Relaxed structures: I4/mmm ZrAl3(101) on C2/m Zn2V2O7(110)

3 cells of ZrAl3(101) on 4 of Zn2V2O7(110), with [13-1] along [1-14]; the film is strained by −0.1% and −0.9% in the plane and +0.4% along its normal. The learned potential PET-MAD placed the film on the substrate, for up to three pairs of terminations. DFT then relaxed up to 6 Å on each side of the interface, with the rest of the substrate held and the rest of the film rigid, and the same atoms of each slab alone.

The strained slab of I4/mmm ZrAl3(101) alone (54 Al and 18 Zr atoms), relaxed in r2SCAN+rVV10:
72
Lattice="9.1547 5.263 0 -1.561 10.5259 0 0 0 25.6" pbc="T T F"
Al 5.838 4.683 7.236
Al 2.266 6.437 7.236
Al 7.849 13.454 7.236
Al 3.366 4.147 7.673
Al -0.206 5.902 7.673
Al 5.377 12.919 7.673
Zr 0.718 3.235 8.107
Zr 6.3 10.253 8.107
Zr 2.729 12.007 8.107
Al 7.205 7.543 8.44
Al 3.634 9.298 8.44
Al 0.062 11.052 8.44
Zr 8.123 4.853 9.005
Zr 4.551 6.607 9.005
Zr 0.979 8.362 9.005
Al 5.397 3.777 9.684
Al 1.825 5.531 9.684
Al 7.408 12.548 9.684
Al 2.693 2.746 10.047
Al 8.276 9.763 10.047
Al 4.704 11.517 10.047
Al 0.019 1.782 10.461
Al 5.602 8.799 10.461
Al 2.03 10.553 10.461
Al 6.498 6.072 10.979
Al 2.926 7.827 10.979
Al -0.646 9.581 10.979
Al 3.815 5.078 11.512
Al 0.243 6.832 11.512
Al 5.826 13.85 11.512
Zr 1.065 3.945 12.014
Zr 6.647 10.963 12.014
Zr 3.075 12.717 12.014
Al 2 1.307 12.469
Al 7.583 8.325 12.469
Al 4.011 10.079 12.469
Zr 8.523 5.696 12.94
Zr 4.951 7.45 12.94
Zr 1.379 9.204 12.94
Al 5.794 4.598 13.444
Al 2.222 6.353 13.444
Al 7.805 13.37 13.444
Al 3.109 3.601 13.919
Al -0.463 5.356 13.919
Al 5.12 12.373 13.919
Al 0.413 2.591 14.47
Al 5.996 9.609 14.47
Al 2.424 11.363 14.47
Al 6.889 6.88 14.97
Al 3.317 8.635 14.97
Al -0.255 10.389 14.97
Al 4.204 5.881 15.379
Al 0.632 7.635 15.379
Al 6.214 14.652 15.379
Zr 5.053 3.056 15.816
Zr 1.481 4.81 15.816
Zr 7.064 11.828 15.816
Al 2.416 2.16 16.508
Al 7.999 9.177 16.508
Al 4.427 10.931 16.508
Zr 8.917 6.5 16.936
Zr 5.345 8.254 16.936
Zr 1.773 10.009 16.936
Al 6.173 5.382 17.275
Al 2.601 7.137 17.275
Al -0.971 8.891 17.275
Al 3.553 4.521 17.8
Al -0.018 6.275 17.8
Al 5.564 13.292 17.8
Al 0.891 3.576 18.398
Al 6.474 10.593 18.398
Al 2.902 12.348 18.398
